Relaxed surfaces of Y2FeCrO6 (P21/c)

Miller indices refer to the conventional cell with roughly a = 7.6 Å, b = 5.3 Å, c = 5.6 Å, beta = 90.1°. A slab's termination, or an adsorbate's site, needn't be the most stable one. Unless it was free, the lattice is the bulk crystal's, which may come from another functional.

A (21-1) slab (8 Cr, 8 Fe, 48 O and 16 Y atoms), relaxed in r2SCAN+U:
80
Lattice="7.6631 0 0 0.4058 10.7664 0 0 0 25.7367" pbc="T T F"
O 1.629 3.033 7.759
O 5.975 10.236 7.898
O 6.159 4.983 7.98
O 2.103 8.589 7.952
O 4.2 6.919 8.317
Y 4.157 9.21 8.668
Fe 1.981 1.581 8.777
O 4.022 1.868 8.848
Y 7.875 9.293 8.757
O 0.144 0.745 8.922
Fe 5.811 1.101 8.852
Cr 5.984 6.603 8.947
Cr 2.355 6.922 8.872
Y 4.377 4.089 8.969
Y 0.356 4.255 8.954
O 0.341 6.797 9.222
O 2.467 5.083 9.645
O 6.389 2.921 9.837
O 5.81 8.352 9.953
O 2.999 10.59 9.967
O 5.428 5.592 10.428
O 1.73 2.455 10.503
O 2.731 7.781 10.528
O 5.612 0.364 10.649
O 0.528 9.442 10.958
Y 7.688 1.147 11.267
Y 3.683 1.25 11.356
O 0.312 4.721 11.42
O 4.134 3.486 11.47
Fe 6.101 4.034 11.507
Fe 2.217 4.134 11.451
Cr 2.45 9.475 11.531
Y 0.747 6.931 11.58
Cr 6.279 9.423 11.559
Y 4.463 7.015 11.826
O 4.361 9.413 12.135
O 1.736 0.375 12.548
O 2.737 5.737 12.541
O 6.538 7.699 12.5
O 6.641 2.53 12.689
O 1.867 8.324 13.047
O 1.97 3.154 13.237
O 5.771 5.117 13.196
O 6.772 10.478 13.188
O 4.146 1.441 13.601
Y 4.045 3.839 13.91
Cr 2.228 1.431 14.178
Cr 6.057 1.379 14.206
Y 7.76 3.922 14.157
Fe 2.406 6.819 14.23
O 0.532 6.132 14.316
Fe 6.29 6.719 14.285
O 4.374 7.367 14.267
Y 4.824 9.603 14.381
Y 0.82 9.707 14.47
O 0.316 1.412 14.779
O 2.896 10.489 15.088
O 5.777 3.072 15.209
O 6.777 8.398 15.234
O 3.079 5.262 15.309
O 5.508 0.263 15.77
O 2.698 2.502 15.784
O 2.118 7.933 15.9
O 6.041 5.77 16.092
O 0.503 4.057 16.515
Cr 2.523 4.25 16.79
Y 0.489 6.598 16.783
Y 4.13 6.764 16.768
O 0.701 10.108 16.815
Cr 6.153 3.932 16.864
O 4.486 8.985 16.889
Fe 2.697 9.752 16.885
Y 0.633 1.561 16.979
Fe 6.526 9.273 16.959
Y 4.35 1.643 17.069
O 4.307 3.934 17.419
O 2.533 0.618 17.838
O 6.404 2.264 17.785
O 2.349 5.87 17.756
O 6.878 7.821 17.978

A (001) slab (4 Cr, 4 Fe, 24 O and 8 Y atoms), relaxed in r2SCAN+U:
40
Lattice="5.2673 0 0 0 7.59 0 0 0 25.8643" pbc="T T F"
O 3.5 3.973 7.898
O 3.482 7.477 7.897
Y 2.774 1.926 8.548
O 0.524 5.698 8.473
Cr 5.148 3.914 8.837
Fe 5.144 7.472 8.826
O 4.918 1.949 8.879
Y 2.658 5.704 8.99
O 1.577 0.438 9.84
O 1.6 3.405 9.879
O 4.306 4.221 10.503
O 4.281 7.168 10.516
Y 0.173 1.931 11.137
O 2.056 5.687 11.279
Cr 2.645 3.836 11.518
Fe 2.628 7.57 11.514
O 3.231 1.936 11.657
Y 5.206 5.7 11.986
O 1.036 0.445 12.636
O 1.055 3.394 12.653
O 3.689 4.237 13.212
O 3.669 7.186 13.229
Y 2.572 1.931 13.878
O 0.597 5.695 14.208
Cr 0.011 3.795 14.346
Fe 5.262 0.062 14.35
O 4.689 1.944 14.586
Y 2.806 5.701 14.727
O 1.647 0.464 15.349
O 1.672 3.41 15.362
O 4.233 4.226 15.985
O 4.21 7.194 16.025
Y 0.025 1.927 16.873
Fe 2.511 0.16 17.038
Cr 2.515 3.717 17.027
O 2.285 5.682 16.986
Y 0.141 5.705 17.316
O 3.158 1.934 17.392
O 0.849 0.154 17.968
O 0.866 3.658 17.966

A (211) slab (8 Cr, 8 Fe, 48 O and 16 Y atoms), relaxed in r2SCAN+U:
80
Lattice="7.6631 0 0 -0.4385 10.7884 0 0 0 25.6495" pbc="T T F"
O 1.272 10.415 7.809
O 5.531 3.113 7.885
O 1.652 4.814 7.905
O 5.698 8.545 7.939
O 3.766 6.507 8.205
Y 3.745 4.206 8.598
Y 7.413 4.111 8.694
Cr 2.009 1.12 8.811
Fe 1.932 6.508 8.792
O 3.999 0.781 8.864
Cr 5.832 1.488 8.86
O 0.132 1.889 8.904
Fe 5.544 6.899 8.864
Y -0.082 9.221 8.936
Y 3.869 9.382 8.95
O -0.108 6.669 9.119
O 1.995 8.346 9.675
O 5.399 5.109 9.846
O 5.929 10.532 9.848
O 2.593 2.827 9.908
O 4.968 7.901 10.416
O 1.747 0.241 10.493
O 2.334 5.651 10.484
O 5.613 2.266 10.568
O 0.102 4.025 10.892
Y -0.002 1.498 11.25
Y 3.691 1.41 11.317
O -0.142 8.753 11.376
Cr 1.758 9.332 11.441
Fe 2.033 3.963 11.478
Fe 5.866 4.044 11.503
Y 0.346 6.549 11.52
Cr 5.631 9.401 11.472
O 3.675 9.96 11.466
Y 4.018 6.458 11.785
O 3.952 4.027 12.088
O 1.695 2.312 12.528
O 6.116 5.799 12.468
O 2.273 7.717 12.491
O 6.623 0.097 12.633
O 1.429 5.166 13.016
O 6.358 2.952 13.122
O 5.341 8.336 13.158
O 1.498 10.253 13.182
O 4.1 1.237 13.561
Y 3.596 9.594 13.865
Fe 2.187 1.22 14.146
Y 7.268 9.503 14.13
Fe 6.02 1.301 14.171
O 3.939 6.092 14.184
Cr 1.983 6.651 14.178
Cr 5.856 6.72 14.208
Y 4.361 3.853 14.333
O 0.093 7.299 14.274
Y 0.391 3.766 14.4
O 0.287 1.238 14.758
O 2.44 2.997 15.082
O 6.306 5.023 15.157
O 2.646 8.151 15.234
O 5.28 10.402 15.166
O 5.46 2.437 15.741
O 2.653 0.155 15.803
O 1.685 5.52 15.802
O 5.619 7.707 15.974
O 0.059 9.384 16.531
O 0.257 3.375 16.746
Y 3.746 6.67 16.7
Y 0.033 6.831 16.714
Cr 2.221 3.776 16.79
Cr 6.044 4.144 16.838
O 4.054 4.483 16.785
Fe 2.07 9.154 16.785
Fe 5.682 9.544 16.857
Y 0.639 1.152 16.956
Y 4.308 1.058 17.052
O 3.848 9.545 17.444
O 6.401 0.45 17.745
O 1.916 7.507 17.711
O 2.521 2.151 17.765
O 6.342 5.637 17.841

A (010) slab (4 Cr, 4 Fe, 24 O and 8 Y atoms), relaxed in r2SCAN+U:
40
Lattice="5.5659 0 0 -0.0225 7.5899 0 0 0 25.2482" pbc="T T F"
O 3.659 7.414 7.837
O 3.706 3.968 7.866
O 5.399 1.91 8.262
Y 2.585 5.685 8.615
Fe 5.393 0.029 8.704
Y 3.122 1.899 8.669
Cr 5.401 3.755 8.735
O 0.283 5.692 8.961
O 1.665 0.411 9.692
O 1.648 3.38 9.714
O 4.511 0.367 10.391
O 4.517 3.427 10.38
O 3.045 5.666 10.719
Y 0.431 1.9 11.168
Fe 2.79 0.011 11.322
Cr 2.789 3.8 11.321
Y 5.236 5.683 11.359
O 2.591 1.923 11.906
O 1.14 4.26 12.339
O 1.111 7.125 12.323
O 3.923 4.259 12.909
O 3.895 7.125 12.925
O 5.374 1.923 13.342
Fe 0.007 0.011 13.926
Cr 0.006 3.801 13.927
Y 2.453 5.684 13.888
Y 3.214 1.901 14.08
O 0.262 5.667 14.53
O 1.728 0.367 14.857
O 1.734 3.428 14.868
O 4.43 3.381 15.534
O 4.448 0.411 15.556
O 3.066 5.693 16.288
Fe 2.61 0.03 16.544
Cr 2.618 3.756 16.514
Y 0.339 1.9 16.578
Y 5.367 5.685 16.633
O 2.617 1.911 16.986
O 0.922 3.968 17.382
O 0.876 7.415 17.412
